Relaxed structures from a DFT study of these cases:
- a 2-atom Ti cluster on graphene
- a single Ti adatom on graphene
- a 3-atom Ti cluster on graphene
- a 4-atom Ti cluster on graphene
- a 5-atom Ti cluster on graphene
- a 6-atom Ti cluster on graphene

They can include metastable forms and reference structures, such as a clean host or a free molecule. Learned potentials proposed many of the starting structures, and made any amorphous part.

A slab (C50Ti, net moment 3.3 μB), relaxed in r2SCAN+rVV10:
51
Lattice="12.2745 0 0 6.1372 10.63 0 0 0 18.5" pbc="T T F"
C 2.446 0.005 1.986
C 4.919 0.005 1.986
C 7.369 0.002 2.001
C 9.819 0 2.002
C 12.27 0.002 2
C 1.215 0.716 2.002
C 3.683 0.719 1.987
C 6.15 0.716 2.002
C 8.595 0.71 2.002
C 11.045 0.71 2.002
C 3.682 2.141 2.003
C 6.142 2.129 2.001
C 8.594 2.127 2.003
C 11.046 2.127 2.003
C 13.497 2.129 2.002
C 2.455 2.84 2.002
C 4.91 2.84 2.001
C 7.367 2.836 2.002
C 9.82 2.835 2.004
C 12.272 2.836 2.003
C 4.91 4.255 2.002
C 7.365 4.252 2.002
C 9.82 4.25 2.003
C 12.275 4.252 2.003
C 14.729 4.255 2.003
C 3.682 4.962 2.003
C 6.137 4.961 2.002
C 8.592 4.958 2.002
C 11.047 4.958 2.002
C 13.502 4.961 2.003
C 3.682 6.378 2.003
C 6.135 6.377 2.001
C 8.592 6.373 2
C 11.047 6.373 2.001
C 13.504 6.377 2.003
C 4.908 7.086 2.002
C 7.36 7.084 2
C 9.819 7.072 2.002
C 12.279 7.084 2.001
C 14.731 7.086 2.003
C 7.352 8.496 2
C 9.819 8.494 1.986
C 12.287 8.497 2.002
C 14.732 8.503 2.002
C 17.182 8.503 2.001
C 6.133 9.21 2
C 8.583 9.207 1.985
C 11.056 9.208 1.987
C 13.507 9.21 2.001
C 15.957 9.213 2.002
Ti 9.819 9.921 3.863

A slab (C50Ti, net moment 3.3 μB), relaxed in PBEsol:
51
Lattice="12.294 0 0 6.147 10.6469 0 0 0 18.5294" pbc="T T F"
C 2.449 0.006 1.96
C 4.927 0.005 1.959
C 7.381 0.003 2.004
C 9.835 0 2.015
C 12.289 0.002 2.004
C 1.216 0.718 1.998
C 3.688 0.721 1.96
C 6.161 0.718 1.997
C 8.609 0.711 2.013
C 11.063 0.711 2.013
C 3.688 2.146 1.998
C 6.152 2.132 2.004
C 8.607 2.13 2.015
C 11.063 2.13 2.015
C 13.519 2.132 2.004
C 2.459 2.845 2.004
C 4.918 2.844 2.004
C 7.379 2.841 2.013
C 9.835 2.84 2.017
C 12.292 2.841 2.013
C 4.918 4.261 2.013
C 7.376 4.259 2.015
C 9.835 4.257 2.015
C 12.294 4.259 2.015
C 14.753 4.262 2.013
C 3.688 4.97 2.015
C 6.147 4.968 2.015
C 8.606 4.966 2.013
C 11.065 4.966 2.013
C 13.523 4.968 2.015
C 3.688 6.388 2.017
C 6.144 6.386 2.013
C 8.605 6.383 2.004
C 11.065 6.383 2.004
C 13.526 6.387 2.013
C 4.916 7.097 2.015
C 7.371 7.095 2.004
C 9.835 7.082 1.998
C 12.299 7.095 2.004
C 14.754 7.098 2.015
C 7.363 8.51 1.998
C 9.835 8.507 1.959
C 12.308 8.51 1.997
C 14.755 8.517 2.013
C 17.209 8.516 2.013
C 6.142 9.224 2.004
C 8.597 9.222 1.96
C 11.074 9.222 1.959
C 13.528 9.225 2.004
C 15.982 9.228 2.015
Ti 9.836 9.937 3.751

A slab (C50Ti, net moment 3.3 μB), relaxed in rev-vdW-DF2:
51
Lattice="12.3195 0 0 6.1598 10.669 0 0 0 18.5679" pbc="T T F"
C 2.456 0.005 1.965
C 4.937 0.005 1.966
C 7.395 0.002 2.007
C 9.855 0 2.021
C 12.315 0.003 2.007
C 1.22 0.718 1.997
C 3.696 0.721 1.965
C 6.172 0.719 1.997
C 8.625 0.712 2.018
C 11.084 0.713 2.018
C 3.696 2.147 1.996
C 6.163 2.137 2.007
C 8.624 2.135 2.021
C 11.086 2.135 2.02
C 13.547 2.136 2.006
C 2.464 2.849 2.006
C 7.393 2.846 2.018
C 9.855 2.845 2.022
C 12.318 2.847 2.018
C 4.927 2.851 2.007
C 4.928 4.271 2.018
C 7.391 4.268 2.021
C 9.856 4.266 2.02
C 12.32 4.268 2.021
C 14.783 4.27 2.018
C 3.695 4.98 2.021
C 6.16 4.979 2.021
C 8.624 4.976 2.018
C 11.088 4.977 2.017
C 13.551 4.979 2.021
C 3.697 6.402 2.023
C 6.158 6.401 2.018
C 8.624 6.396 2.007
C 11.088 6.397 2.006
C 13.553 6.4 2.018
C 4.927 7.113 2.021
C 7.388 7.111 2.007
C 9.855 7.098 1.996
C 12.324 7.111 2.006
C 14.785 7.111 2.021
C 4.926 8.535 2.018
C 7.38 8.528 1.997
C 9.856 8.525 1.966
C 12.332 8.528 1.996
C 14.786 8.534 2.018
C 6.156 9.245 2.007
C 8.615 9.241 1.966
C 11.096 9.241 1.966
C 13.556 9.244 2.007
C 16.016 9.247 2.021
Ti 9.855 9.958 3.822

A slab (C50Ti2, net moment 3 μB), relaxed in r2SCAN+rVV10:
52
Lattice="12.2745 0 0 6.1372 10.63 0 0 0 18.5" pbc="T T F"
C 2.462 0.004 1.99
C 4.91 0.002 1.991
C 7.359 0.004 1.996
C 9.817 0.016 2.024
C 12.281 0.017 2.021
C 1.229 0.715 2.003
C 3.684 0.71 1.997
C 6.135 0.71 2
C 8.588 0.714 2.008
C 11.046 0.715 2.032
C 3.685 2.126 2.011
C 6.138 2.127 2.013
C 8.593 2.128 2.012
C 11.048 2.131 2.02
C 13.503 2.129 2.009
C 2.455 2.831 2.009
C 4.909 2.831 2.02
C 7.363 2.832 2.012
C 9.818 2.834 2.013
C 12.273 2.834 2.011
C 2.454 4.246 2.003
C 4.911 4.246 2.032
C 7.368 4.247 2.008
C 9.822 4.251 2
C 12.273 4.251 1.997
C 3.676 4.944 2.02
C 6.14 4.945 2.023
C 8.597 4.956 1.996
C 11.046 4.958 1.991
C 13.495 4.956 1.99
C 6.154 6.362 2.002
C 8.612 6.371 1.983
C 11.049 6.375 1.977
C 13.486 6.37 1.977
C 15.939 6.361 1.999
C 7.375 7.078 1.972
C 9.823 7.082 1.974
C 12.269 7.083 1.972
C 14.717 7.076 1.96
C 7.376 8.514 1.959
C 9.825 8.508 1.972
C 12.271 8.509 1.973
C 14.72 8.512 1.971
C 6.155 9.231 2
C 8.608 9.22 1.976
C 11.045 9.215 1.977
C 13.483 9.219 1.983
C 15.94 9.23 2.003
C 4.909 7.072 2.06
C 17.185 8.519 2.059
Ti 6.158 7.798 3.828
Ti 15.936 7.793 3.828

A slab (C50Ti2, net moment 5 μB), relaxed in r2SCAN+rVV10:
52
Lattice="12.2745 0 0 6.1372 10.63 0 0 0 18.5" pbc="T T F"
C 2.454 0 2.01
C 1.226 0.709 2.01
C 3.676 0.708 2.003
C 6.125 0.702 1.966
C 8.6 0.703 1.969
C 11.051 0.707 1.999
C 1.228 2.125 2.01
C 3.678 2.128 1.999
C 6.13 2.132 1.969
C 8.605 2.133 1.966
C 11.054 2.127 2.003
C 2.452 2.836 2.007
C 4.899 2.841 1.993
C 7.364 2.844 1.969
C 9.829 2.84 2
C 12.275 2.835 2.01
C 2.456 4.253 2.009
C 4.907 4.255 1.997
C 7.365 4.265 1.993
C 9.824 4.257 2.003
C 12.277 4.253 2.012
C 3.68 4.962 2.005
C 6.135 4.964 1.997
C 8.593 4.965 2
C 11.048 4.961 2.01
C 13.501 4.96 2.012
C 3.684 6.379 2.006
C 6.138 6.381 2.005
C 8.593 6.38 2.008
C 11.047 6.379 2.01
C 13.504 6.378 2.009
C 4.908 7.086 2.006
C 7.363 7.086 2.009
C 9.819 7.086 2.01
C 12.274 7.084 2.007
C 14.729 7.084 2.005
C 4.912 8.503 2.005
C 7.366 8.505 2.012
C 9.819 8.504 2.01
C 12.274 8.5 1.999
C 14.731 8.501 1.996
C 6.136 9.211 2.009
C 8.589 9.211 2.011
C 11.043 9.208 2.003
C 13.502 9.2 1.993
C 15.959 9.209 1.996
C 6.139 10.629 2.007
C 11.038 10.625 1.999
C 13.503 10.621 1.969
C 15.967 10.623 1.993
Ti 7.364 1.417 3.933
Ti 7.361 1.416 6.349

A slab (C50Ti2, net moment 1 μB), relaxed in r2SCAN+rVV10:
52
Lattice="12.2745 0 0 6.1372 10.63 0 0 0 18.5" pbc="T T F"
C 12.286 2.828 1.949
C 2.457 -0.001 2.005
C 4.908 -0.001 2.005
C 1.233 0.706 1.995
C 3.682 0.707 1.995
C 6.131 0.705 1.996
C 8.588 0.693 2.023
C 11.05 0.693 2.023
C 1.244 2.119 1.974
C 3.682 2.123 1.977
C 6.121 2.119 1.976
C 8.576 2.109 2
C 11.063 2.109 1.996
C 2.459 2.832 1.969
C 4.905 2.832 1.97
C 7.351 2.828 1.954
C 9.821 2.825 2.017
C 2.459 4.255 1.97
C 4.905 4.255 1.971
C 7.352 4.258 1.956
C 9.82 4.262 2.02
C 12.287 4.259 1.951
C 3.682 4.964 1.978
C 6.121 4.968 1.978
C 8.576 4.978 2.005
C 11.063 4.977 2
C 13.519 4.968 1.976
C 3.682 6.379 1.996
C 6.131 6.381 1.999
C 8.588 6.394 2.028
C 11.051 6.394 2.028
C 13.508 6.381 1.997
C 4.908 7.088 2.006
C 7.363 7.093 2.013
C 9.82 7.095 2.035
C 12.276 7.093 2.013
C 14.731 7.088 2.005
C 4.909 8.503 2.019
C 7.365 8.506 2.018
C 9.82 8.509 2.027
C 12.274 8.506 2.018
C 14.73 8.503 2.019
C 6.137 9.211 2.017
C 8.593 9.214 2.02
C 11.047 9.214 2.02
C 13.502 9.211 2.016
C 15.957 9.207 2.025
C 6.139 10.624 2.01
C 13.5 10.624 2.01
C 15.957 10.622 2.03
Ti 8.589 3.541 3.819
Ti 11.08 3.54 3.809

A slab (C50Ti2, net moment 5.3 μB), relaxed in r2SCAN+rVV10:
52
Lattice="12.2745 0 0 6.1372 10.63 0 0 0 18.5" pbc="T T F"
C 0.001 -0.001 2.008
C 2.454 -0.001 2.008
C 1.227 0.71 2.009
C 3.677 0.708 2.002
C 6.128 0.703 1.972
C 8.601 0.703 1.972
C 11.052 0.708 2.002
C 1.227 2.125 2.009
C 3.677 2.127 2.002
C 6.128 2.132 1.972
C 8.601 2.132 1.972
C 11.052 2.127 2.002
C 2.454 2.835 2.008
C 4.901 2.842 1.998
C 7.365 2.845 1.977
C 9.829 2.841 1.998
C 12.275 2.835 2.008
C 4.907 4.255 2
C 7.365 4.266 1.994
C 9.822 4.255 2.001
C 12.275 4.253 2.009
C 14.729 4.253 2.009
C 3.68 4.962 2.006
C 6.136 4.966 1.998
C 8.593 4.966 1.998
C 11.049 4.962 2.006
C 13.502 4.96 2.01
C 3.683 6.378 2.006
C 6.137 6.381 2.004
C 8.592 6.381 2.004
C 11.046 6.378 2.006
C 13.502 6.377 2.006
C 4.909 7.087 2.006
C 7.365 7.088 2.006
C 9.82 7.087 2.006
C 12.274 7.084 2.004
C 14.729 7.084 2.004
C 4.912 8.503 2.006
C 7.365 8.505 2.01
C 9.817 8.503 2.006
C 12.274 8.499 1.998
C 14.73 8.499 1.997
C 6.138 9.212 2.009
C 8.591 9.212 2.009
C 11.044 9.209 2.001
C 13.502 9.199 1.994
C 15.96 9.209 2
C 11.038 10.623 1.998
C 13.502 10.619 1.977
C 15.966 10.623 1.998
Ti 7.364 1.417 3.934
Ti 7.361 1.415 6.357

A slab (C50Ti2, net moment 1.2 μB), relaxed in PBEsol:
52
Lattice="12.294 0 0 6.147 10.6469 0 0 0 18.5294" pbc="T T F"
C 7.361 2.836 1.925
C 9.835 2.835 1.949
C 12.309 2.836 1.918
C 7.361 4.263 1.927
C 12.309 4.262 1.92
C 2.46 0 2.02
C 4.917 0 2.019
C 1.235 0.708 2.004
C 3.688 0.709 2.003
C 6.142 0.708 2.004
C 8.603 0.696 2.039
C 11.067 0.696 2.039
C 1.246 2.123 1.965
C 3.688 2.126 1.975
C 6.13 2.123 1.966
C 8.589 2.114 1.994
C 11.082 2.115 1.994
C 2.464 2.837 1.962
C 4.912 2.837 1.962
C 2.464 4.261 1.963
C 4.912 4.261 1.963
C 9.835 4.263 1.952
C 3.688 4.972 1.976
C 6.13 4.975 1.969
C 8.589 4.984 1.999
C 11.082 4.984 1.998
C 13.54 4.974 1.967
C 3.688 6.389 2.004
C 6.141 6.391 2.007
C 8.603 6.402 2.045
C 11.067 6.403 2.044
C 13.529 6.39 2.006
C 4.916 7.098 2.02
C 7.375 7.104 2.033
C 12.295 7.104 2.031
C 14.754 7.098 2.02
C 4.917 8.516 2.041
C 7.377 8.519 2.041
C 9.835 8.523 2.05
C 12.293 8.519 2.04
C 14.753 8.516 2.041
C 6.146 9.226 2.039
C 8.606 9.229 2.042
C 11.064 9.229 2.042
C 13.524 9.226 2.039
C 15.982 9.222 2.047
C 6.148 10.641 2.028
C 13.522 10.641 2.029
C 15.983 10.639 2.047
C 9.835 7.106 2.052
Ti 8.665 3.546 3.743
Ti 11.008 3.547 3.74

A slab (C50Ti2, net moment 1.2 μB), relaxed in rev-vdW-DF2:
52
Lattice="12.3195 0 0 6.1598 10.669 0 0 0 18.5679" pbc="T T F"
C 7.377 2.842 1.92
C 12.334 2.842 1.923
C 7.377 4.271 1.914
C 9.856 4.272 1.944
C 12.334 4.27 1.919
C 2.465 0 2.03
C 4.927 0 2.03
C 1.237 0.71 2.015
C 3.696 0.711 2.014
C 6.155 0.709 2.014
C 8.621 0.697 2.046
C 11.09 0.697 2.047
C 1.248 2.128 1.974
C 3.696 2.131 1.986
C 6.144 2.128 1.971
C 8.608 2.119 1.996
C 11.104 2.119 1.998
C 2.469 2.843 1.972
C 4.923 2.843 1.97
C 9.855 2.84 1.951
C 2.469 4.27 1.971
C 4.923 4.27 1.968
C 3.696 4.982 1.984
C 6.144 4.985 1.965
C 8.608 4.994 1.984
C 11.104 4.994 1.988
C 13.568 4.984 1.97
C 3.696 6.402 2.012
C 6.155 6.404 2.007
C 8.621 6.415 2.034
C 11.09 6.415 2.038
C 13.557 6.403 2.011
C 4.927 7.113 2.027
C 7.391 7.119 2.029
C 9.856 7.12 2.046
C 12.32 7.119 2.033
C 14.785 7.112 2.029
C 7.393 8.537 2.045
C 12.319 8.537 2.047
C 6.159 9.245 2.048
C 8.624 9.248 2.049
C 11.087 9.248 2.05
C 13.552 9.245 2.049
C 6.161 10.663 2.038
C 13.551 10.663 2.038
C 4.928 8.534 2.051
C 9.856 8.541 2.053
C 14.784 8.534 2.052
C 16.015 9.241 2.058
C 16.015 10.661 2.056
Ti 8.684 3.566 3.779
Ti 11.023 3.563 3.782

A slab (C50Ti2, net moment 5.2 μB), relaxed in PBEsol:
52
Lattice="12.294 0 0 6.147 10.6469 0 0 0 18.5294" pbc="T T F"
C 1.229 0.71 2.003
C 3.683 0.708 2.006
C 6.136 0.704 1.995
C 8.616 0.704 1.995
C 11.07 0.708 2.006
C 1.229 2.129 2.003
C 3.683 2.131 2.006
C 6.136 2.135 1.995
C 8.617 2.135 1.996
C 11.07 2.131 2.006
C 2.457 2.841 2.004
C 4.906 2.846 2.009
C 9.847 2.846 2.009
C 12.296 2.841 2.004
C 7.376 2.851 1.997
C 4.914 4.263 2.005
C 7.376 4.272 2.008
C 9.839 4.263 2.005
C 12.295 4.26 2.003
C 14.752 4.26 2.003
C 3.686 4.97 2.003
C 6.146 4.974 2.004
C 8.607 4.974 2.004
C 11.067 4.97 2.003
C 13.523 4.969 2.003
C 3.689 6.389 2.002
C 6.147 6.391 2.002
C 8.606 6.391 2.002
C 11.064 6.389 2.002
C 13.523 6.387 2.003
C 4.917 7.098 2.002
C 7.376 7.099 2.003
C 9.836 7.098 2.002
C 12.294 7.096 2.002
C 14.753 7.096 2.002
C 4.92 8.516 2.003
C 7.376 8.518 2.003
C 9.833 8.516 2.003
C 12.293 8.512 2.004
C 14.754 8.512 2.004
C 6.148 9.226 2.003
C 8.605 9.226 2.003
C 11.061 9.224 2.005
C 13.523 9.214 2.008
C 15.986 9.224 2.005
C 6.149 10.646 2.004
C 8.604 10.646 2.004
C 11.053 10.64 2.009
C 13.523 10.636 1.997
C 15.994 10.64 2.009
Ti 7.376 1.42 3.891
Ti 7.375 1.418 6.28

A slab (C50Ti2, net moment 5.3 μB), relaxed in rev-vdW-DF2:
52
Lattice="12.3195 0 0 6.1598 10.669 0 0 0 18.5679" pbc="T T F"
C 0.002 -0.001 2.012
C 2.462 -0.001 2.013
C 1.232 0.712 2.014
C 3.692 0.71 2.007
C 6.15 0.706 1.98
C 8.633 0.706 1.983
C 11.092 0.709 2.006
C 1.232 2.134 2.014
C 3.692 2.136 2.006
C 6.151 2.139 1.983
C 8.633 2.139 1.98
C 11.091 2.135 2.007
C 2.462 2.846 2.012
C 12.321 2.846 2.013
C 4.916 2.852 2.003
C 7.392 2.857 1.981
C 9.866 2.851 2.003
C 4.923 4.271 2.006
C 7.391 4.28 2.005
C 9.86 4.271 2.007
C 12.321 4.268 2.016
C 14.782 4.268 2.015
C 3.694 4.98 2.012
C 6.158 4.984 2.008
C 8.625 4.984 2.008
C 11.089 4.98 2.014
C 13.551 4.979 2.017
C 3.696 6.402 2.014
C 6.16 6.404 2.014
C 8.623 6.403 2.014
C 11.087 6.402 2.015
C 13.552 6.4 2.016
C 4.927 7.112 2.014
C 7.391 7.114 2.016
C 9.856 7.112 2.015
C 12.32 7.111 2.014
C 14.783 7.111 2.014
C 4.93 8.534 2.012
C 7.392 8.535 2.017
C 9.854 8.534 2.014
C 12.318 8.53 2.007
C 14.785 8.531 2.008
C 6.161 9.246 2.015
C 8.622 9.246 2.015
C 11.083 9.242 2.007
C 13.552 9.234 2.004
C 16.02 9.243 2.006
C 11.076 10.663 2.003
C 13.551 10.657 1.981
C 16.027 10.662 2.003
Ti 7.391 1.422 3.914
Ti 7.39 1.421 6.326

A slab (C50Ti3, net moment 1 μB), relaxed in r2SCAN+rVV10:
53
Lattice="12.2745 0 0 6.1372 10.63 0 0 0 18.5" pbc="T T F"
C 9.835 4.261 1.936
C 12.281 4.255 1.943
C 11.065 4.971 1.936
C 13.501 4.963 1.936
C 11.053 6.382 1.943
C 13.503 6.378 1.929
C 12.276 7.085 1.936
C 14.728 7.086 1.942
C 1.227 0.706 2.018
C 3.674 0.704 2.04
C 6.13 0.681 2.036
C 8.597 0.681 2.039
C 11.054 0.704 2.035
C 1.229 2.122 1.988
C 3.665 2.123 2.025
C 11.068 2.123 2.018
C 2.447 2.832 1.979
C 4.882 2.842 2.036
C 9.846 2.843 2.026
C 12.279 2.831 1.975
C 4.896 4.261 1.961
C 14.726 4.256 1.952
C 3.663 4.97 1.952
C 6.116 4.979 2.039
C 8.613 4.979 2.026
C 6.133 6.395 2.026
C 8.6 6.398 2.018
C 15.953 6.382 1.956
C 4.908 7.092 1.986
C 7.364 7.096 2.035
C 9.818 7.093 1.975
C 4.912 8.506 1.996
C 7.365 8.508 2.025
C 9.817 8.508 1.988
C 12.276 8.499 1.952
C 14.731 8.499 1.956
C 6.138 9.213 2.021
C 8.59 9.214 2.018
C 11.041 9.208 1.979
C 13.5 9.191 1.952
C 15.961 9.209 1.986
C 6.141 10.628 2.025
C 8.589 10.628 2.026
C 11.036 10.617 2.025
C 13.503 10.614 1.961
C 15.97 10.618 2.026
C 6.119 2.116 2.15
C 8.606 2.116 2.104
C 7.367 2.836 2.066
C 7.363 4.269 2.105
Ti 7.352 1.304 3.91
Ti 6.032 3.589 3.91
Ti 8.678 3.593 3.868

A slab (C50Ti3, net moment 5 μB), relaxed in r2SCAN+rVV10:
53
Lattice="12.2745 0 0 6.1372 10.63 0 0 0 18.5" pbc="T T F"
C 0.002 0 2.021
C 2.454 0.004 2.006
C 4.908 0.003 1.974
C 1.226 0.709 2.021
C 3.68 0.71 1.993
C 6.131 0.704 1.966
C 8.588 0.689 1.974
C 11.049 0.703 2.012
C 1.23 2.126 2.024
C 3.68 2.126 2.002
C 6.123 2.115 1.974
C 8.591 2.11 1.959
C 11.057 2.117 2.023
C 2.453 2.834 2.017
C 4.901 2.831 1.995
C 7.348 2.825 1.957
C 9.824 2.812 1.989
C 12.279 2.832 2.029
C 7.342 4.244 2.003
C 9.83 4.247 2.025
C 12.29 4.25 2.019
C 2.457 4.251 2.014
C 4.904 4.253 2.014
C 3.68 4.962 2.017
C 6.122 4.963 2.032
C 8.582 4.965 2.031
C 11.071 4.969 1.992
C 13.508 4.96 2.005
C 3.684 6.379 2.02
C 6.133 6.381 2.042
C 8.588 6.4 2
C 11.064 6.388 1.952
C 13.511 6.382 1.988
C 4.907 7.087 2.032
C 7.355 7.096 2.037
C 9.82 7.103 1.965
C 12.289 7.098 1.968
C 14.732 7.087 1.999
C 4.912 8.504 2.024
C 7.363 8.51 2.021
C 9.824 8.524 1.981
C 12.281 8.509 1.965
C 14.732 8.503 1.99
C 6.135 9.213 2.025
C 8.591 9.22 2.001
C 11.046 9.218 1.969
C 13.504 9.21 1.971
C 15.957 9.209 2.003
C 13.503 10.625 1.966
C 15.958 10.623 1.994
Ti 8.62 3.547 3.847
Ti 9.827 5.645 3.846
Ti 9.213 4.584 6.152

A slab (C50Ti3, net moment 1.1 μB), relaxed in r2SCAN+rVV10:
53
Lattice="12.2745 0 0 6.1372 10.63 0 0 0 18.5" pbc="T T F"
C 9.834 4.26 1.942
C 12.28 4.255 1.948
C 3.664 4.972 1.95
C 11.064 4.971 1.941
C 13.501 4.963 1.94
C 11.052 6.381 1.948
C 13.502 6.378 1.932
C 12.276 7.085 1.94
C 14.727 7.085 1.943
C 13.502 9.191 1.95
C 1.228 0.707 2.02
C 3.675 0.705 2.038
C 6.133 0.682 2.03
C 8.599 0.68 2.038
C 11.056 0.704 2.035
C 1.228 2.122 1.991
C 3.664 2.123 2.023
C 11.066 2.122 2.019
C 2.45 2.832 1.98
C 4.884 2.844 2.03
C 9.845 2.842 2.026
C 12.28 2.831 1.978
C 4.895 4.261 1.954
C 14.724 4.255 1.953
C 6.116 4.981 2.038
C 8.611 4.979 2.026
C 6.131 6.396 2.025
C 8.598 6.396 2.02
C 15.952 6.381 1.955
C 4.909 7.094 1.983
C 7.365 7.097 2.035
C 9.819 7.093 1.978
C 4.914 8.506 1.994
C 7.365 8.508 2.027
C 9.816 8.506 1.991
C 12.275 8.498 1.953
C 14.73 8.498 1.955
C 6.139 9.214 2.021
C 8.591 9.214 2.02
C 11.042 9.209 1.98
C 15.963 9.209 1.983
C 6.141 10.629 2.027
C 8.59 10.629 2.027
C 11.035 10.616 2.023
C 13.502 10.613 1.953
C 15.97 10.616 2.024
C 6.12 2.116 2.138
C 8.606 2.115 2.105
C 7.367 2.836 2.066
C 7.362 4.269 2.106
Ti 7.349 1.297 3.904
Ti 6.026 3.59 3.904
Ti 8.679 3.593 3.873

A slab (C50Ti3, net moment 5.2 μB), relaxed in r2SCAN+rVV10:
53
Lattice="12.2745 0 0 6.1372 10.63 0 0 0 18.5" pbc="T T F"
C 2.448 0.001 2.009
C 1.226 0.71 2.015
C 3.668 0.712 2.025
C 6.127 0.715 2.038
C 8.616 0.715 2.006
C 11.054 0.708 2.013
C 1.227 2.127 2.017
C 3.676 2.13 2.032
C 6.131 2.15 2.001
C 8.606 2.136 1.96
C 11.053 2.129 1.995
C 2.452 2.837 2.024
C 4.899 2.846 2.025
C 9.834 2.846 1.975
C 12.277 2.836 2.002
C 7.366 2.852 1.957
C 2.454 4.252 2.017
C 4.906 4.258 2.01
C 7.367 4.271 1.973
C 9.825 4.255 1.965
C 12.276 4.251 1.992
C 3.681 4.961 2.015
C 6.137 4.968 1.993
C 8.593 4.967 1.965
C 11.05 4.959 1.973
C 13.502 4.958 2.003
C 3.684 6.377 2.016
C 6.137 6.381 2.001
C 8.589 6.38 1.971
C 11.047 6.372 1.966
C 13.502 6.371 1.996
C 4.911 7.087 2.018
C 7.363 7.088 1.99
C 9.815 7.083 1.965
C 12.273 7.068 1.975
C 14.733 7.081 2.013
C 4.913 8.502 2.026
C 7.362 8.503 2.001
C 9.805 8.493 1.973
C 12.273 8.487 1.958
C 14.739 8.493 2.03
C 6.138 9.212 2.018
C 8.586 9.209 1.993
C 11.033 9.203 1.956
C 13.508 9.189 2.005
C 15.963 9.209 2.037
C 6.139 10.629 2.016
C 11.023 10.623 2
C 13.512 10.624 2.041
C 15.972 10.626 2.031
Ti 7.359 1.414 3.844
Ti 12.275 9.928 3.847
Ti 6.744 0.345 6.15

A slab (C50Ti3, net moment 0.1 μB), relaxed in PBEsol:
53
Lattice="12.294 0 0 6.147 10.6469 0 0 0 18.5294" pbc="T T F"
C 4.901 4.269 1.949
C 9.851 4.268 1.945
C 3.669 4.98 1.949
C 11.083 4.979 1.948
C 13.523 4.969 1.945
C 13.523 6.388 1.935
C 12.295 7.097 1.945
C 14.751 7.097 1.944
C 13.524 9.205 1.949
C 13.524 10.628 1.949
C 0.002 -0.001 2.031
C 2.457 -0.001 2.031
C 1.229 0.711 2.025
C 3.679 0.704 2.043
C 6.143 0.678 2.042
C 8.611 0.678 2.041
C 11.074 0.705 2.043
C 1.23 2.124 1.998
C 3.668 2.125 2.032
C 11.085 2.125 2.032
C 2.454 2.837 1.987
C 7.376 2.839 1.993
C 12.299 2.837 1.988
C 4.888 2.851 2.042
C 9.864 2.851 2.04
C 12.299 4.261 1.956
C 14.748 4.261 1.956
C 6.122 4.989 2.041
C 8.63 4.988 2.041
C 6.141 6.409 2.031
C 8.612 6.408 2.032
C 11.069 6.392 1.956
C 15.978 6.392 1.956
C 4.917 7.104 1.987
C 7.377 7.109 2.043
C 9.835 7.104 1.988
C 4.923 8.521 1.998
C 7.377 8.52 2.031
C 9.831 8.52 1.998
C 12.293 8.512 1.956
C 14.754 8.512 1.956
C 6.147 9.228 2.025
C 8.607 9.227 2.025
C 11.06 9.225 1.987
C 15.987 9.224 1.987
C 11.051 10.632 2.032
C 15.997 10.631 2.031
C 6.131 2.12 2.104
C 8.621 2.119 2.106
C 7.375 4.278 2.106
Ti 7.367 1.414 3.833
Ti 6.137 3.544 3.833
Ti 8.62 3.558 3.831

A slab (C50Ti3, net moment 0.3 μB), relaxed in rev-vdW-DF2:
53
Lattice="12.3195 0 0 6.1598 10.669 0 0 0 18.5679" pbc="T T F"
C 13.551 6.401 1.944
C 0.002 -0.001 2.031
C 2.463 -0.001 2.03
C 1.232 0.712 2.025
C 3.688 0.707 2.041
C 6.155 0.682 2.046
C 8.629 0.681 2.045
C 11.097 0.707 2.041
C 1.232 2.129 2
C 3.678 2.131 2.032
C 11.106 2.13 2.031
C 2.459 2.843 1.99
C 7.392 2.845 2.006
C 12.324 2.842 1.99
C 4.9 2.856 2.046
C 9.883 2.855 2.045
C 4.912 4.277 1.962
C 9.871 4.276 1.955
C 12.324 4.269 1.962
C 14.778 4.27 1.963
C 3.678 4.99 1.958
C 6.137 4.998 2.045
C 8.646 4.997 2.044
C 11.104 4.989 1.954
C 13.551 4.98 1.953
C 6.154 6.419 2.031
C 8.63 6.419 2.031
C 11.091 6.405 1.962
C 16.011 6.405 1.963
C 4.928 7.119 1.99
C 7.392 7.123 2.041
C 9.856 7.118 1.99
C 12.32 7.112 1.953
C 14.781 7.112 1.953
C 4.933 8.538 2
C 7.392 8.537 2.031
C 9.851 8.538 2
C 12.318 8.53 1.963
C 14.785 8.53 1.963
C 6.161 9.247 2.025
C 8.624 9.247 2.025
C 11.083 9.244 1.99
C 13.552 9.225 1.958
C 16.02 9.243 1.99
C 11.075 10.655 2.032
C 13.552 10.65 1.962
C 16.028 10.655 2.031
C 6.145 2.125 2.114
C 8.638 2.124 2.115
C 7.391 4.285 2.115
Ti 7.381 1.42 3.891
Ti 6.153 3.548 3.891
Ti 8.637 3.564 3.889

A slab (C50Ti3, net moment 5.2 μB), relaxed in PBEsol:
53
Lattice="12.294 0 0 6.147 10.6469 0 0 0 18.5294" pbc="T T F"
C 2.452 0 2.018
C 1.228 0.711 2.021
C 3.674 0.713 2.038
C 6.137 0.716 2.04
C 8.629 0.718 2.007
C 11.072 0.709 2.017
C 1.229 2.13 2.022
C 3.682 2.133 2.044
C 8.62 2.141 1.959
C 11.071 2.133 1.996
C 6.142 2.153 2.008
C 2.456 2.841 2.031
C 12.297 2.84 2.003
C 4.907 2.85 2.038
C 7.379 2.857 1.959
C 9.85 2.851 1.974
C 2.458 4.259 2.022
C 4.914 4.265 2.017
C 7.379 4.278 1.974
C 9.84 4.263 1.963
C 12.296 4.258 1.991
C 3.686 4.969 2.021
C 6.147 4.976 1.995
C 8.607 4.975 1.963
C 11.068 4.967 1.97
C 13.524 4.966 2.003
C 3.69 6.388 2.02
C 6.147 6.391 2.003
C 8.603 6.39 1.97
C 11.063 6.382 1.964
C 13.524 6.381 1.997
C 4.918 7.098 2.021
C 7.375 7.099 1.991
C 9.83 7.094 1.964
C 12.292 7.079 1.976
C 14.757 7.092 2.017
C 4.921 8.516 2.03
C 7.374 8.516 2.004
C 9.82 8.506 1.976
C 12.291 8.499 1.96
C 14.763 8.507 2.036
C 6.147 9.227 2.022
C 8.599 9.224 1.998
C 11.051 9.216 1.96
C 13.528 9.204 2.008
C 15.988 9.224 2.043
C 6.149 10.646 2.021
C 11.041 10.639 2.009
C 13.534 10.641 2.04
C 15.997 10.644 2.037
Ti 7.371 1.409 3.82
Ti 12.301 9.947 3.819
Ti 6.768 0.35 6.062
